Relaxed surfaces of LiZnIn7Te8 (R3m)

Miller indices refer to the conventional cell with roughly a = 8.5 Å, c = 26.4 Å. A slab's termination, or an adsorbate's site, needn't be the most stable one. Unless it was free, the lattice is the bulk crystal's, which may come from another functional.

A (0001) slab (28 In, 4 Li, 32 Te and 4 Zn atoms), relaxed in r2SCAN+rVV10 with the first 34 atoms held:
68
Lattice="8.5828 0 0 0 14.8659 0 0 0 32.2085" pbc="T T F"
In 0 0 12.806
In 4.291 7.433 12.806
In 4.291 0.039 13.013
In 2.179 3.697 13.013
In 6.404 3.697 13.013
In 0 7.472 13.013
In 2.112 11.13 13.013
In 6.471 11.13 13.013
Te 0 2.469 14.377
Te 2.153 6.198 14.377
Te 6.43 6.198 14.377
Te 4.291 9.902 14.377
Te 2.139 13.631 14.377
Te 6.444 13.631 14.377
Te 4.291 2.478 14.478
Te 0 9.911 14.478
Li 0 4.955 16.104
Li 4.291 12.388 16.104
Te 0 0 17.702
Te 4.291 7.433 17.702
Te 2.073 3.758 17.919
Te 6.51 3.758 17.919
Te 0 7.349 17.919
Te 2.218 11.191 17.919
Te 6.364 11.191 17.919
Te 4.291 14.782 17.919
In 2.097 1.211 19.167
In 6.486 1.211 19.167
Zn 0 4.955 19.155
In 4.291 5.012 19.167
In 2.194 8.644 19.167
In 6.388 8.644 19.167
In 0 12.444 19.167
Zn 4.291 12.388 19.155
Li 0 0.016 7.544
Te 4.291 2.509 8.771
Te 0 9.892 8.806
Te 2.222 6.253 8.946
Te 6.36 6.253 8.946
Te 4.291 9.82 8.94
Te 0 2.399 9.008
Te 2.073 13.665 9
Te 6.51 13.665 9
In 4.291 0.102 10.23
In 2.198 3.761 10.232
In 6.384 3.761 10.232
In 0 7.419 10.237
Zn 4.291 7.433 10.174
In 2.133 11.074 10.236
In 6.45 11.074 10.236
Zn 0 0.005 10.259
In 0 5.093 21.723
In 4.291 12.271 21.721
In 2.103 1.21 21.941
In 6.479 1.21 21.941
In 4.291 5.02 21.944
In 2.148 8.683 21.96
In 6.435 8.683 21.96
In 0 12.373 21.955
Te 2.112 3.737 23.3
Te 6.471 3.737 23.3
Te 2.169 11.166 23.329
Te 6.414 11.166 23.329
Te 4.291 14.824 23.292
Te 0 7.435 23.353
Te 4.291 7.449 23.388
Te 0 14.851 23.397
Li 4.291 2.467 24.43

A (01-12) slab (28 In, 4 Li, 32 Te and 4 Zn atoms), relaxed in r2SCAN+rVV10 with the first 22 atoms held:
68
Lattice="8.5828 0 0 0 20.4329 0 0 0 27.3836" pbc="T T F"
In 2.112 0.628 11.834
In 6.471 0.628 11.834
In 2.112 10.845 11.834
In 6.471 10.845 11.834
Li 4.291 3.942 12.234
Li 4.291 14.159 12.234
Te 4.291 1.226 13.57
Te 0 1.318 13.612
Te 4.291 11.442 13.57
Te 0 11.535 13.612
In 0 6.648 13.67
Zn 4.291 6.61 13.714
Zn 4.291 16.827 13.714
In 0 16.864 13.67
Te 2.218 4.949 14.161
Te 6.364 4.949 14.161
Te 2.218 15.165 14.161
Te 6.364 15.165 14.161
In 4.291 8.871 14.968
In 0 9.07 15.034
In 4.291 19.088 14.968
In 0 19.287 15.034
Te 1.886 18.807 7.638
Te 6.696 18.807 7.638
Te 2.359 8.945 7.657
Te 6.224 8.945 7.657
In 0 1.061 7.812
Zn 0 9.829 7.897
In 4.291 20.031 7.979
In 4.291 11.065 8.785
In 0 12.127 9.089
In 4.291 2.049 9.285
Te 2.397 13.157 10.075
Te 6.186 13.157 10.075
Te 1.976 3.045 10.307
Te 6.607 3.045 10.307
In 2.128 8.414 10.473
In 6.455 8.414 10.473
In 2.064 18.604 10.492
In 6.518 18.604 10.492
Te 0 6.594 10.776
Te 0 16.705 10.833
Te 4.291 6.685 10.99
Te 4.291 16.912 11.003
Li 0 1.397 16.645
Te 2.18 9.811 16.701
Te 6.403 9.811 16.701
Te 2.155 19.877 16.798
Te 6.428 19.877 16.798
In 2.153 5.008 17.039
In 6.43 5.008 17.039
In 2.382 15.021 17.004
In 6.201 15.021 17.004
Te 4.291 13.129 17.579
Te 4.291 3.326 17.745
Te 0 13.383 17.7
Te 0 3.552 18.106
In 2.11 7.453 18.373
In 6.473 7.453 18.373
In 2.306 17.483 18.397
In 6.277 17.483 18.397
Li 0 10.45 18.598
Zn 0 15.291 19.276
Te 4.291 7.656 20.138
Te 0 8.137 20.084
Te 0 17.578 20.193
Te 4.291 18.027 20.211
In 4.291 4.56 20.627

A (10-11) slab (14 In, 2 Li, 16 Te and 2 Zn atoms), relaxed in r2SCAN+rVV10 with the first 15 atoms held:
34
Lattice="8.5828 0 0 -4.2914 9.2714 0 0 0 28.5729" pbc="T T F"
In 2.097 1.011 11.466
In 6.486 1.011 11.466
Te 4.291 5.33 11.533
Te 0 5.425 11.498
Te 4.291 0.154 13.047
Te 4.291 9.194 13.024
In 0 4.665 14.24
In 4.291 4.477 14.333
In 0 1.981 14.966
Zn 4.291 1.985 15.024
Te -2.153 6.32 15.103
Te 2.153 6.32 15.103
Li 0 8.317 15.839
Te 2.218 1.114 16.507
Te 6.364 1.114 16.507
In 4.291 1.677 7.64
Te 2.375 4.297 7.922
Te 6.208 4.297 7.922
In 0 2.857 7.96
Zn 0 0.373 8.669
Li 4.291 6.782 9.162
Te -2.017 8.589 9.159
Te 2.017 8.589 9.159
In 2.127 3.705 10.713
In 6.455 3.705 10.713
In -2.074 5.757 17.908
In 2.074 5.757 17.908
In 2.072 3.015 18.636
In 6.511 3.015 18.636
Te 0 7.46 18.664
Te 4.291 7.194 18.914
Te 4.291 2.395 20.247
Te 0 2.263 20.288
In 4.291 5.27 21.324

A (22-43) slab (35 In, 5 Li, 40 Te and 5 Zn atoms), relaxed in r2SCAN+rVV10 with the first 31 atoms held:
85
Lattice="14.8659 0 0 2.4776 18.3766 0 0 0 24.3921" pbc="T T F"
In 14.866 0.508 10.573
In 7.472 0.709 10.621
In 8.652 9.905 10.588
In 16.085 9.889 10.653
Te 2.469 2.035 10.939
Te 3.721 11.222 10.946
Te 11.154 11.225 10.932
Te 9.911 2.134 10.963
Li 4.955 3.715 11.343
Te 14.866 5.268 11.716
Te 16.147 14.685 11.696
Te 7.349 5.48 11.767
Te 8.714 14.651 11.837
In 13.599 15.893 12.011
Zn 4.955 6.682 12.055
In 12.444 6.693 12.058
In 6.166 15.87 12.105
In 3.697 0.2 12.74
In 11.13 0.216 12.675
In 4.955 9.196 12.659
In 12.427 9.396 12.707
Te 6.198 1.533 13.033
Te 13.631 1.536 13.019
Te 7.425 10.723 13.026
Te 14.866 10.821 13.049
Li 9.911 12.402 13.429
Te 3.758 4.996 13.782
Te 4.955 13.955 13.802
Te 11.191 4.962 13.924
Te 12.304 14.167 13.853
In 1.211 6.203 14.097
Te 7.644 6.301 7.395
Te 8.908 15.559 7.389
Te 14.904 6.556 7.464
Te 16.395 15.693 7.528
Te 13.931 2.174 8.359
Zn 12.694 7.398 8.407
Te 15.086 11.247 8.363
In 6.636 16.571 8.424
In 14.074 16.744 8.392
In 5.467 7.493 8.452
Te 7.64 11.797 8.734
Te 6.3 2.65 8.873
In 12.698 9.939 8.854
In 4.224 0.92 9.046
In 11.553 1.071 9.002
In 5.482 10.223 9.037
Li 13.788 4.709 9.091
Li 15.401 13.734 9.164
Te 12.381 14.873 9.616
Te 11.129 5.769 9.681
Te 4.812 14.97 9.729
Te 3.685 5.814 9.758
In 1.203 7.214 9.938
In 8.635 7.197 9.874
In 9.915 16.374 9.892
Zn 2.507 16.348 9.957
Zn 9.892 15.4 14.199
In 8.628 6.21 14.259
In 2.489 15.316 14.278
In 1.224 8.926 14.845
In 8.661 8.938 14.925
In 9.852 17.899 14.919
In 2.49 18.068 14.857
Te 3.702 10.345 15.04
Te 9.813 1.14 15.063
Te 2.45 1.152 15.144
Te 11.169 10.289 15.108
Li 13.105 2.837 15.455
In 6.821 15.018 15.623
Zn 12.875 5.92 15.663
In 5.499 5.92 15.754
In 14.118 14.99 15.788
Te 9.055 13.577 15.969
Te 7.614 4.284 16.056
Te 16.286 13.433 16.069
Te 15.011 4.613 16.169
In 14.017 17.732 16.321
In 12.962 8.374 16.405
In 5.442 8.639 16.385
In 6.716 17.718 16.361
Te 13.696 0.716 17.255
Te 15.076 9.805 17.317
Te 6.361 0.636 17.357
Te 7.619 9.85 17.389

A (12-35) slab (35 In, 5 Li, 40 Te and 5 Zn atoms), relaxed in r2SCAN+rVV10 with the first 26 atoms held:
85
Lattice="10.2164 0 0 3.6052 22.42 0 0 0 26.8407" pbc="T T F"
Te 6.541 7.162 11.931
Li 3.942 2.652 12.019
Te 3.034 9.364 12.041
Te 8.554 18.283 11.975
In 12.476 16.065 12.147
In 10.253 20.548 12.149
Te 4.923 20.565 12.093
In 8.409 9.27 12.206
In 10.845 4.853 12.268
Te 4.949 0.109 13.262
Te 1.226 2.264 13.297
Te 6.69 11.218 13.346
Te 3.034 13.484 13.289
Zn 6.61 2.223 13.435
In 10.845 8.896 13.493
In 8.409 13.471 13.478
In 12.675 20.153 13.454
Te 6.541 15.377 14.419
Te 4.949 4.077 14.464
Li 3.942 10.866 14.507
Te 3.034 17.578 14.529
In 8.871 1.859 14.635
In 6.648 6.342 14.637
Te 1.318 6.359 14.582
In 8.409 17.484 14.694
In 10.845 13.067 14.757
In 7.334 21.779 7.24
In 3.929 16.186 7.712
Te 5.901 19.063 7.661
In 1.948 4.315 7.943
Te 4.864 7.826 8.118
Te 8.992 5.624 8.241
Te 10.451 16.912 8.303
Zn 10.205 7.729 8.931
In 5.758 10.143 9.061
Li 7.972 17.994 9.108
Te 2.695 1.461 9.235
In 11.835 19.107 9.212
Te 10.056 21.346 9.329
Te 8.677 10.002 9.378
Te 4.933 12.674 9.524
In 2.463 7.808 9.623
In 4.322 18.964 9.914
In 10.218 12.325 10.213
In 8.253 0.883 10.372
Te 8.433 14.342 10.745
Te 4.727 16.287 10.694
Te 6.574 3.059 10.787
Te 2.956 5.242 10.761
Zn 10.208 16.406 10.933
In 0.765 0.682 10.994
In 8.429 5.216 10.952
In 2.675 11.933 10.963
Te 6.678 19.478 15.657
Te 4.939 8.332 15.776
Te 11.405 10.464 15.803
Te 13.198 21.704 15.757
Zn 6.695 10.408 15.889
In 9.007 5.916 15.976
In 10.859 17.198 16.007
In 8.425 21.699 16.046
Te 2.908 1.111 17.021
Te 9.717 3.375 17.017
In 4.799 3.126 17.114
In 8.929 9.779 17.118
Te 4.995 12.256 17.12
Te 11.61 14.575 17.062
In 6.427 14.769 17.149
In 10.842 21.212 17.363
Li 1.398 5.799 17.615
In 9.003 13.895 17.816
In 7.269 2.343 18.127
Zn 6.284 18.882 18.13
Te 9.328 7.325 18.384
In 4.98 7.415 18.385
Te 10.946 18.602 18.404
Te 3.723 5.071 18.92
Li 3.436 18.673 18.945
In 6.565 10.986 18.993
Te 5.521 16.55 18.963
Te 9.216 11.617 19.511
Te 7.811 0.239 19.712
Te 5.342 20.404 19.883
In 3.356 0.449 20.087
Te 5.496 9.002 20.507

A (21-34) slab (28 In, 4 Li, 32 Te and 4 Zn atoms), relaxed in r2SCAN+rVV10 with the first 26 atoms held:
68
Lattice="10.2164 0 0 -3.006 21.5328 0 0 0 24.402" pbc="T T F"
Te 8.554 8.225 10.744
Te 1.943 19.107 10.656
Li 3.942 0.39 10.941
In 8.409 3.19 11.003
In 1.798 13.879 11.062
Te 3.034 3.269 11.175
Te 6.64 14.024 11.184
In 6.064 16.812 11.299
In 2.26 6.085 11.352
Te 6.69 1.123 11.907
Te -0.071 11.997 12.05
Zn -0.001 6.842 12.352
In 3.642 17.635 12.386
Te -1.688 17.67 12.433
Te 4.831 6.929 12.466
In 4.233 9.714 12.534
In -2.378 20.427 12.575
Te 8.554 4.92 13.247
Te 1.943 15.57 13.335
Li 7.547 7.736 13.531
In 1.798 10.536 13.594
In 5.403 21.224 13.652
Te 6.64 10.614 13.766
Te 0.028 21.369 13.775
In 2.459 2.624 13.89
In 5.865 13.431 13.943
Te 1.307 2.791 7.141
Te 4.358 13.917 7.289
In 7.663 1.451 7.551
Te -1.314 11.545 7.572
In 3.45 16.765 7.663
In 1.085 19.056 7.673
In 0.973 5.315 7.96
Te 4.861 0.638 8.087
Zn -0.075 13.596 8.155
Li 6.884 13.555 8.315
Te 3.316 6.701 8.548
Te 6.411 17.451 8.552
Te 6.628 4.258 9.027
In 8.709 6.019 9.031
In 5.778 20.133 9.091
In 2.493 9.29 9.214
Te 0.518 15.677 9.255
In -0.034 10.341 9.766
Te 4.99 10.356 9.817
Zn 3.443 21.029 9.784
In 0.644 2.332 9.873
In 4.202 13.148 9.942
Te -1.773 21.071 9.865
Te 0.014 8.514 14.484
Te 3.574 19.327 14.725
Zn 3.561 14.149 14.992
In 7.749 16.684 14.98
In 0.057 3.394 15.06
In 4.194 6.023 15.125
Te -1.791 14.045 15.145
Te 4.825 3.356 15.22
In 5.086 17.07 15.685
In 1.515 6.449 15.75
In 4.828 10.032 15.85
Li 1.251 17.081 15.847
In -1.771 20.75 15.848
Te 2.614 11.759 16.038
Te 9.213 0.894 16.172
Te 5.734 7.667 16.829
Te -1.158 18.339 16.962
Te -0.291 5.063 17.248
Te 3.284 15.679 17.169

A (0001) slab (14 In, 2 Li, 16 Te and 2 Zn atoms), relaxed in r2SCAN+rVV10 with the first 13 atoms held:
34
Lattice="8.5828 0 0 -4.2914 7.4329 0 0 0 30.6112" pbc="T T F"
Te -2.139 3.721 12.779
Te 2.139 3.721 12.779
Te 0 7.425 12.779
Te 0 0 12.881
Li 4.291 2.478 14.507
Te 0 4.955 16.104
Te 2.218 1.281 16.322
Te 6.364 1.281 16.322
Te 4.291 4.871 16.322
In 0 2.534 17.57
Zn 4.291 2.478 17.558
In -2.097 6.166 17.57
In 2.097 6.166 17.57
Te 0 0 7.25
Te -2.08 3.754 7.366
Te 2.08 3.754 7.366
Te 0 7.357 7.366
Zn 0 4.955 8.482
In 2.144 1.238 8.62
In 6.438 1.238 8.62
In 4.291 4.957 8.62
In 0 4.955 11.127
In 2.113 1.22 11.397
In 6.47 1.22 11.397
In 4.291 4.994 11.397
In 4.291 2.478 20.141
In 0 2.533 20.359
In -2.098 6.166 20.359
In 2.098 6.166 20.359
Te 2.169 1.252 21.772
Te 6.414 1.252 21.772
Te 4.291 4.928 21.772
Te 0 4.955 21.872
Li 0 0 22.874

A (11-20) slab (21 In, 3 Li, 24 Te and 3 Zn atoms), relaxed in r2SCAN+rVV10 with the first 17 atoms held:
51
Lattice="10.2164 0 0 3.006 13.0002 0 0 0 25.1413" pbc="T T F"
Te 8.554 0.447 11.461
Te 3.034 3.095 11.527
In 8.409 3.28 11.486
In 10.845 4.62 11.501
Te 9.646 9.595 11.541
Te 4.949 6.947 11.607
In 4.804 9.78 11.583
In 7.239 11.12 11.568
In 2.459 1.32 13.68
Te 6.69 3.807 13.68
Li 3.942 5.02 13.68
Te 11.442 6.356 13.68
Zn 6.61 6.499 13.68
In 8.871 7.754 13.68
Te 2.935 10.128 13.68
Te 7.929 12.898 13.68
In 3.042 12.956 13.68
Te 8.807 0.259 7.077
Te 3.22 2.976 7.125
Te 4.814 6.734 7.095
Te 9.706 9.54 7.155
In 11.182 4.264 7.817
In 4.911 9.332 7.771
In 7.335 10.716 7.797
In 8.775 2.827 7.897
Li 10.459 11.666 8.886
In 2.26 1.302 9.239
In 6.584 6.459 9.286
In 9.034 7.837 9.348
Zn 0.003 0.017 9.351
Te 6.512 3.6 9.355
Te 11.562 6.507 9.426
Te 7.868 12.933 9.41
Te 2.954 10.31 9.466
Te 4.821 7.006 15.72
Te 9.651 9.667 15.746
Te 3.13 3.156 15.811
Te 8.535 0.539 15.868
In 4.685 9.869 15.931
In 7.202 11.14 15.875
In 8.404 3.381 15.964
In 10.91 4.638 15.956
In 6.849 6.127 17.383
In 9.312 7.445 17.434
Zn 3.322 12.726 17.362
In 2.651 0.843 17.477
Li 10.763 11.465 17.558
Te 6.624 3.55 18.136
Te 11.656 6.31 18.102
Te 3.056 10.338 18.196
Te 8.019 12.597 18.164
